Relaxed structures: Fdd2 TiP2S6(110) on I41/a ZrGeO4(001)

1 cell of TiP2S6(110) on 6 of ZrGeO4(001), with [1-10] along [110]; the film is strained by +2.4% and −1.9% in the plane and +0.0% along its normal. The learned potential PET-MAD placed the film on the substrate, for up to three pairs of terminations. DFT then relaxed up to 6 Å on each side of the interface, with the rest of the substrate held and the rest of the film rigid, and the same atoms of each slab alone.

The interface (42 Ge, 168 O, 24 P, 72 S, 12 Ti and 42 Zr atoms), relaxed in r2SCAN+rVV10:
360
Lattice="4.8685 4.8685 0 -14.6057 14.6057 0 0 0 51.2" pbc="T T F"
O 1.043 1.234 6.61
O -1.047 3.633 6.61
O -3.825 6.102 6.61
O 1.043 6.102 6.61
O -5.915 8.502 6.61
O -1.047 8.502 6.61
O -8.694 10.971 6.61
O -3.825 10.971 6.61
O -10.784 13.37 6.61
O -5.915 13.37 6.61
O -8.694 15.839 6.61
O -10.784 18.239 6.61
Ge 0 4.867 7.344
Ge 4.868 4.867 7.344
Ge -4.869 9.735 7.344
Ge -0.001 9.735 7.344
Ge -9.738 14.604 7.344
Ge -4.869 14.604 7.344
Zr 2.433 2.433 7.571
Zr -2.436 7.302 7.571
Zr 2.433 7.302 7.571
Zr -7.304 12.17 7.571
Zr -2.436 12.17 7.571
Zr -7.304 17.039 7.571
O -3.622 3.982 8.281
O 1.246 3.982 8.281
O -1.246 5.753 8.282
O 3.622 5.753 8.282
O -8.491 8.851 8.281
O -3.622 8.851 8.281
O -6.115 10.622 8.282
O -1.246 10.622 8.282
O -13.359 13.72 8.281
O -8.491 13.72 8.281
O -10.983 15.491 8.282
O -6.115 15.491 8.282
O 1.318 1.591 9.311
O -1.319 3.276 9.311
O -3.551 6.46 9.311
O 1.318 6.46 9.311
O -6.188 8.145 9.311
O -1.319 8.145 9.311
O -8.419 11.328 9.311
O -3.551 11.328 9.311
O -11.056 13.014 9.311
O -6.188 13.014 9.311
O -8.419 16.197 9.311
O -11.056 17.882 9.311
Ge 0 2.434 10.136
Zr -2.434 4.867 10.126
Zr 2.434 4.867 10.126
Ge -4.869 7.303 10.136
Ge 0 7.303 10.136
Zr -7.303 9.736 10.126
Zr -2.434 9.736 10.126
Ge -9.737 12.171 10.136
Ge -4.869 12.171 10.136
Zr -12.171 14.604 10.126
Zr -7.303 14.604 10.126
Ge -9.737 17.04 10.136
O -0.842 1.128 10.987
O 0.843 3.741 10.986
O -5.711 5.996 10.987
O -0.842 5.996 10.987
O -4.025 8.61 10.986
O 0.843 8.61 10.986
O -10.579 10.865 10.987
O -5.711 10.865 10.987
O -8.894 13.478 10.986
O -4.025 13.478 10.986
O -10.579 15.733 10.987
O -8.894 18.347 10.986
O -1.594 3.732 11.909
O 3.274 3.732 11.909
O -3.274 6.005 11.909
O 1.594 6.006 11.909
O -6.463 8.6 11.909
O -1.594 8.6 11.909
O -8.143 10.874 11.909
O -3.274 10.874 11.909
O -11.331 13.469 11.909
O -6.463 13.469 11.909
O -13.012 15.743 11.909
O -8.143 15.743 11.909
Zr 0 0 12.777
Ge -2.434 2.434 12.777
Ge 2.434 2.434 12.777
Zr -4.869 4.869 12.777
Zr 0 4.869 12.777
Ge -7.303 7.303 12.777
Ge -2.434 7.303 12.777
Zr -9.737 9.737 12.777
Zr -4.869 9.737 12.777
Ge -12.171 12.171 12.777
Ge -7.303 12.171 12.777
Zr -9.737 14.606 12.777
O -1.137 1.594 13.645
O 1.137 3.275 13.645
O -6.005 6.463 13.645
O -1.137 6.463 13.645
O -3.732 8.143 13.645
O 1.137 8.143 13.645
O -10.874 11.331 13.645
O -6.005 11.331 13.645
O -8.6 13.012 13.645
O -3.732 13.012 13.645
O -10.874 16.2 13.645
O -8.6 17.88 13.645
O -1.137 4.028 14.547
O 3.732 4.028 14.547
O -3.732 5.709 14.547
O 1.137 5.709 14.547
O -6.005 8.897 14.547
O -1.137 8.897 14.547
O -8.6 10.577 14.547
O -3.732 10.577 14.547
O -10.874 13.765 14.547
O -6.005 13.765 14.547
O -13.469 15.446 14.547
O -8.6 15.446 14.547
Zr 0 2.434 15.415
Ge -2.434 4.869 15.415
Ge 2.434 4.869 15.415
Zr -4.868 7.303 15.415
Zr 0 7.303 15.415
Ge -7.303 9.737 15.415
Ge -2.434 9.737 15.415
Zr -9.737 12.171 15.415
Zr -4.868 12.171 15.415
Ge -12.171 14.606 15.415
Ge -7.303 14.606 15.415
Zr -9.737 17.04 15.415
O -3.274 3.571 16.283
O 1.594 3.571 16.283
O -1.594 6.166 16.283
O 3.274 6.166 16.283
O -8.143 8.44 16.283
O -3.275 8.44 16.283
O -6.463 11.034 16.283
O -1.594 11.034 16.283
O -13.012 13.308 16.283
O -8.143 13.308 16.283
O -11.331 15.903 16.283
O -6.463 15.903 16.283
O 0.84 1.297 17.185
O -0.84 3.571 17.185
O -4.028 6.166 17.185
O 0.84 6.166 17.185
O -5.709 8.44 17.185
O -0.84 8.44 17.185
O -8.897 11.034 17.185
O -4.028 11.034 17.185
O -10.577 13.308 17.185
O -5.709 13.308 17.185
O -8.897 15.903 17.185
O -10.577 18.177 17.185
Ge 0 0 18.053
Zr -2.434 2.434 18.053
Zr 2.434 2.434 18.053
Ge -4.869 4.869 18.053
Ge 0 4.869 18.053
Zr -7.303 7.303 18.053
Zr -2.434 7.303 18.053
Ge -9.737 9.737 18.053
Ge -4.869 9.737 18.053
Zr -12.171 12.171 18.053
Zr -7.303 12.171 18.053
Ge -9.737 14.606 18.053
O -3.571 4.028 18.921
O 1.297 4.028 18.921
O -1.297 5.709 18.921
O 3.571 5.709 18.921
O -8.44 8.897 18.921
O -3.571 8.897 18.921
O -6.166 10.577 18.921
O -1.297 10.577 18.921
O -13.308 13.765 18.921
O -8.44 13.766 18.921
O -11.034 15.446 18.921
O -6.166 15.446 18.921
O 1.315 1.578 19.834
O -1.309 3.279 19.821
O -6.158 8.146 19.837
O -8.43 11.342 19.819
O -3.551 11.317 19.814
O -6.165 13.027 19.797
O -8.444 16.205 19.826
O -11.043 17.879 19.832
O -3.549 6.455 19.909
O 1.278 6.466 19.873
O -1.316 8.149 19.89
O -11.035 13.008 19.851
Ge -0.009 2.394 20.638
Ge -4.859 12.194 20.617
Zr -2.417 4.853 20.699
Zr 2.435 4.854 20.678
Ge -4.87 7.329 20.72
Zr -7.309 9.758 20.671
Zr -2.446 9.754 20.737
Ge -9.726 12.174 20.719
Zr -12.155 14.556 20.739
Zr -7.307 14.618 20.709
Ge -9.735 17.03 20.704
Ge -0.02 7.303 20.754
O -0.888 1.142 21.502
O 0.791 3.728 21.498
O 0.809 8.667 21.548
O -10.539 10.814 21.482
O -5.702 10.891 21.451
O -3.985 13.45 21.477
O -10.595 15.733 21.548
O -8.926 18.365 21.539
O -5.677 5.995 21.565
O -0.894 6.021 21.622
O -3.993 8.595 21.583
O -8.875 13.473 21.55
O 3.26 3.749 22.464
O -1.648 3.763 22.514
O -6.421 8.574 22.525
O -8.117 10.888 22.473
O -3.305 10.95 22.528
O -6.407 13.417 22.498
O -13.076 15.755 22.526
O -8.12 15.751 22.471
O 1.494 6.05 22.56
O -11.255 13.358 22.582
O -1.651 8.607 22.7
O -3.29 6.161 22.976
Zr 0.072 4.703 23.236
Zr -9.629 9.634 23.219
Zr -4.9 4.912 23.335
Zr 4.786 4.915 23.272
Zr -5.042 9.973 23.253
Ge 2.345 7.36 23.442
Ge -7.375 12.23 23.419
Zr -9.726 14.627 23.388
Ge -12.124 17.007 23.369
Ge -7.26 7.303 23.478
Ge -7.129 16.835 23.505
Ge -2.806 7.698 23.682
O -1.178 1.575 24.095
O 1.234 3.412 24.098
O -10.586 11.078 24.114
O -8.48 18.028 24.114
O 1.053 8.279 24.209
O -8.565 13.169 24.238
O -10.883 16.151 24.168
O -6.069 6.277 24.282
O -6.154 11.276 24.264
O -3.61 13.157 24.262
O -4.053 8.684 24.372
O -1.94 7.299 25.214
S -8.215 15.702 25.544
S -1.32 4.521 25.683
P -8.338 17.745 25.83
S -10.296 18.608 25.915
S 2 5.911 26.139
S -11.494 13.873 26.09
S 0.943 2.008 26.606
Ti -2.125 6.628 26.861
P -0.208 3.527 27.158
P 0.971 5.3 27.738
Ti 4.01 5.557 27.69
S -3.839 5.235 27.778
P -8.466 17.352 28.135
S -3.026 8.312 28.306
S -0.4 6.625 28.473
S -6.276 7.319 28.566
S -5.558 10.6 28.611
S -9.738 15.816 28.625
S -1.333 2.904 28.701
S -8.754 9.371 28.793
S -7.62 13.191 28.76
P -4.352 6.862 28.918
S -11.54 11.981 28.95
S 2.258 4.658 29.121
S -13.928 14.258 29.066
P -6.311 12.05 29.793
Ti -6.766 9.134 30.15
Ti -7.958 15.218 30.082
P -4.798 13.54 30.466
P -4.369 6.663 31.254
S -9.522 13.843 31.43
S -6.956 11.124 31.491
S -5.897 14.872 31.485
S -3.35 12.712 31.609
S -4.953 8.551 31.74
S -0.779 10.029 31.686
S -11.848 16.226 31.687
S 3.418 4.871 31.807
S -8.469 16.917 31.765
S 0.151 3.647 31.932
S 1.287 7.45 31.935
S -2.58 6.19 32.028
P -9.973 15.643 32.198
P 2.606 6.292 32.964
Ti 2.176 3.346 33.284
Ti -3.895 4.554 33.292
P -0.762 2.938 33.591
P -10.103 15.535 34.395
S -1.894 4.27 34.626
S 1.915 5.39 34.633
S -0.65 8.11 34.571
S 0.653 2.11 34.751
S -2.976 10.492 34.828
S -11.381 14.032 34.828
S -4.466 6.315 34.907
S -7.184 8.874 34.949
S -10.687 17.423 34.882
S -9.315 11.453 35.077
S -5.583 12.518 35.073
S -8.314 15.061 35.17
P -1.102 9.909 35.34
P -7.997 10.295 36.106
Ti -3.557 12.218 36.426
Ti -9.629 13.426 36.433
P -6.496 11.81 36.733
P -1.231 9.801 37.537
S -11.252 12.113 37.713
S -8.687 9.393 37.774
S -7.628 13.142 37.768
S -5.081 10.982 37.893
S -6.683 6.82 38.023
S -2.509 8.298 37.969
S -13.579 14.496 37.97
S -10.199 15.186 38.049
S 1.688 3.141 38.09
S -1.58 1.916 38.215
S -0.443 5.719 38.219
S -4.311 4.459 38.312
P -11.704 13.913 38.482
P 0.868 4.578 39.238
Ti 0.424 1.644 39.549
Ti -0.816 7.705 39.634
P 2.366 6.093 39.894
S -2.379 6.262 40.726
P -11.643 13.922 40.702
S 0.177 3.653 40.9
S 1.221 7.375 40.95
S 3.814 5.295 41.053
S -8.03 10.693 41.204
S -9.677 13.684 41.173
S -6.326 14.195 41.16
S -12.374 15.713 41.21
S -4.776 8.442 41.308
S -1.435 9.312 41.276
S -4.072 11.652 41.295
S -7.692 17.088 41.339
Ti -10.315 11.476 41.747
P -2.846 7.917 41.8
P -5.045 13.068 42.308
Ti -5.072 10.139 42.945
P -8.461 9.781 42.959
S -5.918 12.254 43.916
P -2.799 7.488 44.012
S -6.977 8.984 44.032
S -9.761 11.055 43.959
S -4.184 6.183 44.33
S -3.561 9.555 44.426
S -0.953 7.43 44.56

The strained slab of Fdd2 TiP2S6(110) alone (24 P, 72 S and 12 Ti atoms), relaxed in r2SCAN+rVV10:
108
Lattice="4.8685 4.8685 0 -14.6057 14.6057 0 0 0 33.6" pbc="T T F"
S -7.702 15.278 7.101
S -9.814 17.926 7.234
S -11.249 13.632 7.293
S 0.49 1.866 7.553
P -7.679 17.122 7.644
S -1.55 4.666 7.705
S 2.101 5.684 7.727
P -0.248 3.345 8.662
Ti 4.23 4.839 8.683
P 1.312 4.78 9.331
P -8.136 17.205 9.846
Ti -1.956 5.16 9.928
S -2.679 7.424 10.321
S -13.552 14.279 10.3
S -1.171 2.879 10.424
S 2.727 3.825 10.357
S -6.171 7.271 10.44
S -9.535 15.794 10.363
S -4.162 4.558 10.521
S 0.16 6.05 10.505
S -5.545 10.54 10.576
S -8.745 9.293 10.729
S -7.625 13.136 10.707
S -11.359 11.866 10.924
P -4.39 6.537 10.975
P -6.322 11.993 11.739
Ti -7.948 15.173 12.021
Ti -6.758 9.07 12.096
P -4.813 13.483 12.401
P -4.4 6.603 13.193
S -6.987 11.063 13.43
S -9.553 13.783 13.369
S -5.928 14.812 13.424
S -3.381 12.652 13.548
S -0.81 9.969 13.625
S -11.879 16.166 13.626
S 3.388 4.811 13.746
S -4.984 8.491 13.679
S -8.5 16.857 13.705
S 0.12 3.586 13.871
S 1.256 7.39 13.875
S -2.611 6.129 13.967
P -10.004 15.583 14.137
P 2.575 6.232 14.903
Ti 2.145 3.286 15.223
Ti -3.926 4.494 15.231
P -0.793 2.878 15.53
P -10.134 15.474 16.335
S -0.681 8.049 16.511
S -1.925 4.21 16.566
S 1.885 5.329 16.572
S 0.622 2.05 16.69
S -4.496 6.254 16.846
S -3.007 10.432 16.768
S -11.412 13.972 16.767
S -10.718 17.363 16.821
S -7.215 8.814 16.888
S -9.346 11.393 17.016
S -5.614 12.458 17.013
S -8.345 15.001 17.109
P -1.133 9.849 17.279
P -8.028 10.235 18.045
Ti -3.588 12.157 18.365
Ti -9.66 13.366 18.373
P -6.527 11.75 18.672
P -1.262 9.74 19.476
S -8.718 9.333 19.713
S -11.283 12.052 19.652
S -7.659 13.082 19.707
S -5.112 10.921 19.832
S -2.54 8.238 19.909
S -13.61 14.435 19.909
S 1.657 3.08 20.03
S -6.714 6.76 19.963
S -10.23 15.126 19.988
S -1.611 1.856 20.154
S -0.474 5.659 20.158
S -4.341 4.399 20.251
P -11.735 13.852 20.421
P 0.837 4.517 21.177
Ti 0.393 1.583 21.488
Ti -0.847 7.644 21.574
P 2.335 6.032 21.833
P -11.674 13.862 22.641
S -2.41 6.202 22.665
S 0.146 3.593 22.839
S 1.19 7.315 22.89
S 3.783 5.235 22.992
S -8.061 10.632 23.143
S -9.708 13.624 23.112
S -6.357 14.135 23.099
S -12.405 15.653 23.15
S -4.807 8.382 23.247
S -1.465 9.251 23.215
S -4.103 11.592 23.234
S -7.723 17.027 23.278
P -2.877 7.857 23.74
Ti -10.346 11.416 23.686
P -5.076 13.008 24.247
P -8.492 9.721 24.899
Ti -5.102 10.079 24.884
S -9.792 10.994 25.899
S -5.949 12.194 25.855
P -2.829 7.428 25.952
S -7.008 8.924 25.971
S -4.215 6.122 26.27
S -3.592 9.494 26.365
S -0.984 7.37 26.499
